Relaxed structures: amorphous Ag18Te82

A learned potential made each cell by melting and quenching, and DFT then relaxed it at 0 K.

A cell of the glass, with its volume free (Ag18Te82), relaxed in r2SCAN+rVV10:
100
Lattice="14.7401 0 0 0 14.7401 0 0 0 14.7401" pbc="T T T"
Ag 8.384 10.153 0.038
Te 6.71 12.498 0.356
Te 10.057 4.876 0.593
Te 6.064 8.479 0.684
Te 3.477 5.848 0.837
Ag 13.206 0.855 0.981
Te 10.036 8.087 1.264
Te 0.648 12.155 1.287
Te 1.81 8.131 1.758
Te 10.446 1.414 2.011
Te 4.808 0.867 2.125
Te 3.287 12.316 2.131
Te 13.48 5.886 2.243
Ag 6.038 3.329 2.36
Te 2.199 2.12 2.563
Te 12.344 9.244 2.61
Te 10.749 11.917 2.574
Te 8.667 14.105 2.692
Ag 8.339 4.763 2.774
Te 13.914 3.167 2.926
Te 7.434 7.41 2.994
Ag 8.704 10.065 3.09
Te 3.826 9.497 3.303
Te 13.551 14.251 3.539
Te 3.386 4.718 3.58
Te 0.178 10.403 3.916
Te 6.354 11.32 3.874
Ag 1.039 6.225 4.017
Ag 10.276 3.237 4.227
Ag 1.124 0.505 4.605
Te 4.932 7.142 4.561
Te 7.483 2.908 4.713
Te 5.052 0.638 4.954
Te 3.061 13.296 5.004
Te 11.708 0.925 5.207
Ag 12.164 7.798 5.202
Ag 9.489 13.968 5.503
Te 14.285 4.231 5.629
Ag 14.108 12.357 5.702
Te 11.553 5.093 5.806
Te 0.105 8.242 5.776
Te 9.72 9.049 5.824
Te 11.227 11.707 5.766
Te 8.463 6.387 5.901
Te 6.99 12.808 6.136
Te 3.455 3.567 6.574
Ag 5.362 8.975 6.831
Ag 6.266 3.997 6.93
Te 0.825 1.524 7.203
Te 3.358 10.744 7.607
Te 13.428 14.263 7.68
Te 2.934 6.032 7.815
Te 7.634 10.521 7.796
Te 6.584 6.679 7.934
Te 0.182 10.632 7.851
Te 8.783 0.567 8.106
Te 2.692 14.384 8.118
Ag 10.703 8.238 8.241
Te 0.201 6.007 8.274
Te 10.695 12.278 8.472
Te 9.869 4.408 8.809
Te 11.96 2.552 9.161
Te 6.227 0.656 9.389
Te 12.291 10.182 9.422
Te 6.156 3.386 9.716
Te 3.157 8.904 9.779
Te 14.734 12.878 9.776
Te 11.915 6.405 9.877
Te 6.298 11.802 9.984
Te 8.268 8.153 10.103
Te 10.516 0.661 10.507
Te 3.245 0.871 10.542
Te 0.212 3.983 10.576
Te 14.098 8.07 11.103
Te 8.568 4.281 11.32
Te 8.675 12.219 11.323
Te 2.741 4.509 11.549
Te 5.549 7.702 11.462
Te 1.885 10.728 11.558
Te 0.004 0.924 11.809
Te 9.518 9.67 12.16
Te 3.379 13.189 12.435
Te 10.827 5.877 12.551
Te 2.841 7.175 12.553
Ag 12.938 4.072 12.777
Te 13.065 12.053 12.851
Te 12.205 1.445 13.108
Te 6.871 14.427 13.107
Ag 0.746 13.432 13.52
Te 7.124 6.506 13.617
Te 13.411 9.227 13.564
Te 4.437 1.048 13.703
Ag 1.651 4.19 14.198
Ag 1.463 9.79 14.243
Te 9.293 2.306 14.339
Te 14.223 6.02 14.335
Te 4.308 11.029 14.254
Te 5.758 4.113 14.479
Te 10.747 12.356 14.45
Te 1.08 1.48 14.558

A cell of the glass, with its volume free (Ag18Te82), relaxed in r2SCAN+rVV10:
100
Lattice="14.7544 0 0 0 14.7544 0 0 0 14.7544" pbc="T T T"
Te 14.643 0.955 0.185
Te 11.014 7.854 0.181
Te 4.71 11.069 0.17
Te 5.878 4.151 0.43
Ag 2.264 9.716 0.478
Te 12.96 10.58 0.535
Te 10.422 5.151 0.598
Te 11.957 13.16 0.559
Ag 8.333 3.072 0.95
Te 1.222 3.26 1.02
Te 7.157 7.541 1.152
Te 2.419 12.917 1.302
Te 13.582 7.321 1.432
Ag 9.402 14.304 1.461
Ag 3.675 2.154 1.738
Te 10.718 1.972 1.793
Ag 4.622 8.689 1.851
Te 3.361 6.135 2.045
Te 6.249 1.317 2.427
Te 8.299 9.86 2.422
Te 13.598 14.162 2.56
Ag 5.818 11.255 2.712
Te 1.679 9.883 3.221
Te 13.264 4.673 3.341
Te 10.491 5.622 3.448
Te 1.165 7.081 3.409
Te 12.977 9.857 3.394
Ag 10.482 8.591 3.643
Te 2.729 14.594 3.716
Ag 1.178 2.305 3.752
Te 7.321 6.068 3.758
Te 8.707 12.981 3.777
Te 6.015 13.696 4.06
Te 4.103 3.468 4.302
Ag 4.799 7.208 4.411
Ag 7.015 3.149 4.481
Te 9.74 2.692 4.554
Te 4.171 9.922 4.561
Te 12.255 12.31 4.711
Te 13.325 2.101 4.799
Te 1.757 12.649 5.539
Te 9.844 0.074 5.64
Ag 7.18 8.203 5.585
Te 1.754 4.484 5.661
Te 13.695 8.355 6.054
Ag 13.195 5.644 6.163
Te 3.836 1.314 6.347
Te 9.843 8.578 6.381
Te 4.414 5.853 6.902
Te 10.489 5.893 6.871
Te 13.995 13.536 6.883
Te 1.552 7.749 6.958
Te 6.316 10.474 6.981
Te 6.658 2.49 7.234
Te 13.515 3.181 7.433
Ag 1.486 2.408 7.49
Te 7.604 14.37 7.638
Te 8.781 11.59 7.778
Te 3.543 13.442 7.756
Te 2.078 10.282 7.969
Te 6.691 6.471 8.424
Te 9.14 3.428 8.55
Te 12.289 9.403 8.522
Te 11.467 13.578 8.521
Ag 11.531 1.786 8.869
Te 0.889 0.236 9.111
Ag 12.066 6.562 9.137
Ag 2.69 6.228 9.239
Ag 5.908 9.141 9.355
Te 14.614 10.811 9.585
Te 3.51 3.607 9.792
Te 5.548 14.45 9.853
Te 14.735 6.182 9.992
Te 8.725 8.639 10.107
Te 9.079 1.161 10.222
Te 6.086 4.704 10.591
Te 3.601 8.53 10.657
Te 13.523 1.165 10.955
Te 12.47 13.199 11.068
Te 10.936 10.053 11.156
Te 6.072 12.087 11.204
Te 11.056 5.362 11.521
Te 2.626 11.907 11.514
Te 14.34 4.063 11.733
Te 8.551 6.518 11.936
Te 8.748 12.804 11.896
Te 0.202 8.562 12.063
Te 2.413 14.6 12.099
Te 2.443 3.45 12.433
Ag 12.224 7.856 12.368
Te 9.245 2.429 12.796
Te 5.285 2.578 12.991
Te 4.327 7.161 12.959
Te 6.599 9.393 13.527
Te 0.572 11.174 13.478
Te 8.057 0.012 13.815
Te 12.081 1.866 13.852
Te 1.615 7.192 14.196
Te 4.009 0.074 14.489
Te 8.743 11.147 14.567

A cell of the glass, with its volume free (Ag18Te82), relaxed in r2SCAN+rVV10:
100
Lattice="14.6684 0 0 0 14.6684 0 0 0 14.6684" pbc="T T T"
Ag 10.929 8.728 0.005
Te 9.691 12.521 0.029
Te 5.948 6.465 0.133
Te 2.958 0.079 0.245
Te 8.772 2.69 0.185
Te 0.038 5.923 0.597
Te 10.189 6.18 0.892
Te 1.452 8.533 1.159
Te 13.721 12.981 1.329
Te 6.488 14.18 1.341
Te 2.353 3.801 1.488
Te 8.767 9.935 1.54
Te 5.728 10.632 1.499
Te 6.181 2.396 1.555
Te 12.636 2.602 1.979
Te 2.876 11.205 2.157
Te 11.126 13.845 2.228
Te 7.988 7.142 2.419
Te 4.142 5.794 2.466
Te 12.836 9.749 2.782
Te 3.386 1.307 2.992
Te 11.994 5.78 3.339
Te 0.349 14.385 3.568
Ag 10.739 11.446 3.671
Te 5.028 13.705 3.697
Te 10.32 3.098 3.774
Ag 6.108 4.269 3.771
Te 5.39 8.307 4.1
Te 8.891 0.666 4.344
Te 0.839 7.015 4.414
Te 11.086 8.198 4.388
Te 14.605 2.762 4.634
Te 8.169 11.381 4.574
Te 14.449 10.775 4.907
Te 3.367 10.511 4.982
Te 2.774 5.168 5.104
Te 12.805 14.645 5.272
Te 8.165 4.258 5.569
Te 4.611 2.353 5.672
Ag 7.627 8.924 5.72
Ag 6.393 0.303 5.943
Te 13.502 5.151 5.936
Te 2.315 12.988 6.144
Te 12.276 12.035 6.162
Te 4.891 6.634 6.259
Te 9.159 6.748 6.469
Ag 0.663 8.602 6.681
Te 1.352 1.797 6.942
Te 10.041 0.025 7.02
Te 7.801 12.827 6.96
Te 11.546 3.444 7.407
Ag 0.059 12.381 7.794
Te 3.089 9.115 7.913
Te 12.776 8.629 8.076
Te 5.09 3.718 8.186
Ag 7.663 5.156 8.238
Te 9.761 9.699 8.324
Te 3.957 13.005 8.408
Te 1.041 4.584 8.5
Te 6.785 9.739 8.545
Te 14.291 0.376 8.679
Te 6.631 1.265 8.844
Ag 2.397 0.372 9.45
Ag 2.165 11.16 9.56
Te 12.751 4.39 9.69
Te 6.714 7.233 9.843
Te 14.079 10.505 9.788
Te 10.64 13.378 9.865
Te 8.793 3.161 9.998
Te 3.629 7.1 10.062
Te 3.007 2.907 10.273
Te 0.727 6.803 10.314
Te 10.738 8.076 10.431
Te 7.59 13.495 10.411
Ag 13.339 1.935 10.801
Ag 5.956 10.22 11.31
Te 1.12 13.063 11.35
Te 6.547 4.463 11.468
Ag 12.953 12.557 11.47
Te 10.512 4.885 11.578
Te 4.95 13.499 11.793
Te 3.429 9.433 11.87
Te 5.378 1.768 11.979
Te 11.527 0.346 12.066
Te 8.457 10.987 12.186
Te 0.853 2.822 12.309
Ag 0.94 5.579 12.719
Te 8.852 8.173 12.653
Te 4.033 5.362 12.881
Te 8.094 0.699 13.029
Ag 8.295 5.209 13.537
Te 12.876 7.094 13.477
Te 0.176 9.519 13.485
Te 2.163 11.688 13.663
Ag 6 11.858 13.736
Te 12.164 11.126 13.886
Te 11.872 2.889 13.992
Ag 5.18 9.022 13.98
Te 0.346 0.733 14.198
Ag 4.018 2.784 14.171

A cell of the glass, with its volume free (Ag18Te82), relaxed in r2SCAN+rVV10:
100
Lattice="14.7141 0 0 0 14.7141 0 0 0 14.7141" pbc="T T T"
Te 10.596 13.924 0.237
Te 11.472 8.984 0.484
Te 0.43 6.901 0.686
Te 9.336 5.262 0.788
Te 5.719 10.567 0.802
Te 14.331 1.736 0.858
Te 5.752 0.496 1.035
Te 11.724 3.653 1.099
Te 7.619 2.715 1.166
Te 13.248 10.938 1.414
Te 2.341 12.814 1.568
Ag 4.634 5.066 1.678
Te 9.042 10.761 1.709
Te 3.758 2.191 1.799
Ag 10.036 1.33 1.857
Te 2.972 7.469 1.859
Ag 4.985 12.664 2.474
Te 0.808 3.922 2.59
Te 13.199 14.513 2.56
Te 11.363 7.321 2.942
Te 5.755 8.787 2.923
Te 7.769 12.938 3.088
Ag 8.562 8.423 3.225
Ag 13.011 5.043 3.252
Te 11.196 11.687 3.369
Te 8.64 5.662 3.618
Te 0.978 10.185 3.624
Te 1.092 14.077 3.95
Te 6.049 4.84 4.143
Te 2.314 5.946 4.217
Te 10.144 2.139 4.47
Te 4.075 1.769 4.652
Ag 6.481 10.932 4.661
Ag 1.193 2.122 4.842
Te 3.927 13.65 4.894
Te 0.096 7.898 4.976
Te 7.308 1.882 5.063
Te 13.008 1.891 5.148
Te 3.257 10.479 5.336
Ag 8.997 12.035 5.449
Te 11.787 8.716 5.523
Te 8.927 9.311 5.96
Te 13.064 4.624 6.058
Te 13.013 12.731 6.423
Te 1.354 4.42 6.761
Te 8.75 5.839 6.799
Te 7.278 14.342 6.82
Te 10.4 13.848 6.897
Te 6.115 8.177 7.12
Te 4.278 4.647 7.177
Ag 11.477 6.536 7.393
Te 5.671 10.923 7.406
Ag 1.197 7.944 7.5
Te 1.458 11.119 7.533
Te 1.949 0.893 7.666
Te 7.848 3.484 7.928
Te 12.401 10.427 7.958
Ag 9.793 11.396 8.232
Te 3.639 7.392 8.594
Te 5.668 1.088 8.749
Te 14.193 1.407 8.813
Te 2.849 13.17 8.789
Ag 13.437 13.54 9.132
Te 13.74 7.361 9.218
Te 9.773 7.967 9.334
Ag 6.965 7.432 9.684
Te 7.507 11.263 9.684
Te 10.4 1.575 9.782
Te 4.274 3.63 9.94
Te 3.408 9.775 10.138
Ag 5.921 13.478 10.248
Te 14.417 11.206 10.301
Te 6.959 4.717 10.391
Te 14.24 4.832 10.372
Te 10.16 5.365 10.419
Ag 7.806 1.012 10.47
Te 11.197 13.786 10.795
Ag 12.044 8.734 10.993
Ag 0.868 8.68 11.139
Te 0.263 1.912 11.471
Te 1.961 6.034 11.518
Te 5.804 9.139 11.566
Te 2.767 0.366 12.176
Ag 11.056 2.669 12.287
Te 8.925 10.947 12.496
Te 0.705 12.588 12.567
Te 11.693 10.846 12.677
Te 10.994 6.61 12.801
Te 4.939 13.146 12.827
Te 4.216 2.754 12.962
Te 12.488 0.279 13.059
Te 8.332 2.294 13.116
Te 12.929 4.527 13.185
Te 4.208 7.478 13.255
Te 8.309 8.37 13.44
Te 8.321 14.237 13.354
Te 2.937 11.218 13.654
Te 2.01 4.465 13.822
Te 0.382 9.286 13.924
Te 6.077 5.605 14.006

A cell of the glass, with its volume free (Ag18Te82), relaxed in r2SCAN+rVV10:
100
Lattice="14.6606 0 0 0 14.6606 0 0 0 14.6606" pbc="T T T"
Te 2.942 6.44 0.172
Te 13.343 3.53 0.522
Te 12.582 7.016 0.499
Te 2.954 13.241 0.485
Te 10.044 1.123 0.848
Ag 10.549 8.865 1.013
Te 5.56 12.055 1.112
Te 8.535 10.829 1.192
Te 7.396 3.891 1.322
Te 6.869 14.472 1.304
Te 0.018 8.843 1.537
Te 14.308 14.276 1.459
Te 10.38 3.822 1.622
Te 5.111 8.339 1.603
Te 0.819 2.288 1.98
Te 12.618 10.523 2.411
Ag 6.772 6.306 2.532
Te 3.461 0.827 2.687
Te 1.904 5.024 2.663
Te 11.922 0.076 2.856
Te 9.372 7.277 3.149
Te 1.93 11.375 3.302
Te 4.046 3.589 3.691
Te 3.61 8.303 3.995
Te 13.03 5.377 4.084
Te 9.826 11.939 4.052
Ag 1.333 14.101 4.056
Te 7.219 3.133 4.446
Te 7.949 9.701 4.42
Te 5.431 11.893 4.483
Ag 5.288 14.63 4.633
Te 8.046 0.493 4.907
Te 12.825 9.108 4.899
Ag 10.399 5.464 5.108
Te 5.601 6.731 5.09
Te 10.623 2.657 5.192
Te 13.403 2.871 5.311
Te 13.426 13.991 5.475
Ag 10.233 8.329 5.583
Te 0.195 7.059 5.676
Te 1.553 11.311 6.035
Te 1.786 4.642 6.426
Ag 13.459 11.304 6.506
Te 10.895 12.482 6.644
Te 1.384 0.589 6.682
Ag 7.219 8.392 6.78
Te 4.15 1.268 6.871
Ag 4.516 4.954 7.003
Te 2.202 8.859 7.202
Te 6.97 3.733 7.284
Te 8.794 5.942 7.328
Te 5.182 11.578 7.251
Te 8.013 12.368 7.726
Ag 7.788 0.599 7.77
Te 10.546 1.637 8.177
Te 10.719 8.512 8.266
Te 12.083 5.9 8.41
Ag 1.372 13.132 8.536
Te 13.402 2.837 8.862
Te 3.997 6.848 9.005
Te 4.391 13.808 8.973
Te 1.292 4.472 9.2
Te 13.371 9.896 9.165
Ag 4.258 2.927 9.274
Te 6.221 8.666 9.338
Ag 10.017 4.145 9.404
Te 14.528 7.092 9.401
Te 1.518 10.585 9.823
Te 8.687 10.808 10.053
Te 6.668 1.653 10.189
Te 11.678 12.605 10.257
Te 14.075 14.067 10.521
Te 9.905 0.099 10.58
Te 2.425 1.165 10.727
Te 7.316 6.076 10.801
Te 4.587 5.09 11.161
Te 4.657 11.786 11.17
Te 10.211 7.023 11.283
Te 12.669 3.471 11.471
Te 8.444 3.466 11.592
Ag 12.474 9.943 11.961
Te 7.21 12.369 11.962
Te 0.884 12.094 12.2
Te 13.717 7.285 12.505
Te 3.932 7.994 12.529
Ag 3.857 14.155 12.616
Te 9.743 9.306 12.729
Ag 10.738 1.322 12.844
Te 1.215 4.968 12.981
Te 6.333 0.789 13.291
Te 13.558 1.368 13.332
Te 2.346 2.268 13.346
Te 6.595 8.559 13.395
Ag 0.272 9.6 13.521
Te 10.241 5.409 13.697
Te 2.931 10.381 13.91
Te 5.021 3.203 14.106
Te 12.506 11.831 14.088
Te 9.876 12.724 14.231
Ag 7.619 6.255 14.441

A cell of the glass, with its volume free (Ag18Te82), relaxed in r2SCAN+rVV10:
100
Lattice="14.7628 0 0 0 14.7628 0 0 0 14.7628" pbc="T T T"
Te 1.585 9.959 0.113
Te 9.355 0.178 0.299
Te 13.92 13.53 0.257
Ag 13.559 9.845 0.821
Te 6.902 1.503 0.919
Te 2.11 4.843 0.886
Te 7.84 5.879 0.885
Te 1.51 0.355 1.045
Te 9.498 8.495 1.028
Te 7.925 12.341 1.313
Te 11.17 10.977 1.389
Ag 5.572 13.724 1.371
Ag 3.464 11.691 1.579
Te 3.756 2.727 1.723
Te 3.944 7.26 2.011
Te 5.45 9.733 2.054
Te 9.929 4.67 2.412
Te 11.566 7.072 2.591
Ag 10.444 0.889 2.861
Te 14.071 2.566 2.867
Te 0.465 9.033 2.913
Te 12.967 14.449 3.042
Te 0.346 5.368 3.197
Ag 6.212 5.972 3.206
Ag 7.805 8.695 3.3
Te 8.052 2.256 3.521
Ag 1.931 14.238 3.618
Te 1.749 11.384 3.831
Te 8.474 13.237 4.041
Te 4.666 14.058 4.004
Te 4.415 3.958 4.121
Te 11.75 3.188 4.543
Te 10.656 9.739 4.85
Ag 5.718 1.65 4.981
Te 4.303 8.108 4.951
Ag 14.575 13.061 5.027
Te 8.284 6.508 5.057
Te 1.341 1.673 5.236
Te 12.754 5.927 5.163
Ag 10.855 14.115 5.227
Te 7.842 10.795 5.269
Ag 1.798 4.657 5.644
Te 14.253 8.616 5.731
Te 12.204 11.837 5.946
Te 5.238 12.251 6.027
Ag 3.15 10.398 6.093
Te 9.179 3.436 6.191
Te 1.977 7.708 6.723
Te 13.83 1.494 6.903
Ag 11.217 8.035 6.88
Te 6.82 7.864 7.045
Te 9.809 0.877 7.325
Te 7.144 14.535 7.441
Te 2.801 0.473 7.479
Te 4.051 4.946 7.524
Te 5.406 2.431 7.602
Te 14.46 4.297 7.762
Te 0.493 13.571 7.777
Te 2.228 11.277 8.558
Te 12.992 11.134 8.668
Te 8.979 11.442 8.838
Te 8.23 4.75 9.052
Te 8.686 8.622 9.065
Te 0.102 6.896 9.285
Ag 7.518 2.071 9.397
Te 12.12 7.472 9.353
Te 11.838 2.499 9.683
Te 4.085 8.078 9.706
Ag 6.769 12.824 9.735
Ag 10.873 5.105 9.883
Te 3.92 13.043 9.945
Te 1.297 2.889 9.974
Te 11.354 13.03 9.972
Te 3.179 5.108 10.147
Ag 1.694 9.124 10.698
Te 6.058 9.805 10.711
Te 13.511 0.276 10.766
Te 9.613 1.042 10.933
Te 5.5 1.941 11.423
Te 7.116 5.879 11.357
Te 14.144 10.502 11.43
Te 14.376 4.659 11.857
Te 0.452 12.889 12.249
Te 7.039 14.281 12.193
Te 4.16 11.286 12.272
Te 2.5 2.006 12.51
Te 9.929 5.773 12.646
Te 10.048 8.522 12.573
Te 8.251 11.642 13.101
Te 6.668 3.706 13.24
Te 1.325 7.597 13.327
Ag 12.732 0.72 13.427
Te 10.455 2.255 13.397
Te 13.165 8.138 13.357
Te 11.082 11.848 13.52
Te 0.032 2.655 13.748
Te 4.361 6.967 13.901
Te 5.87 9.335 13.992
Te 12.544 5.49 14.085
Te 3.465 13.658 14.399
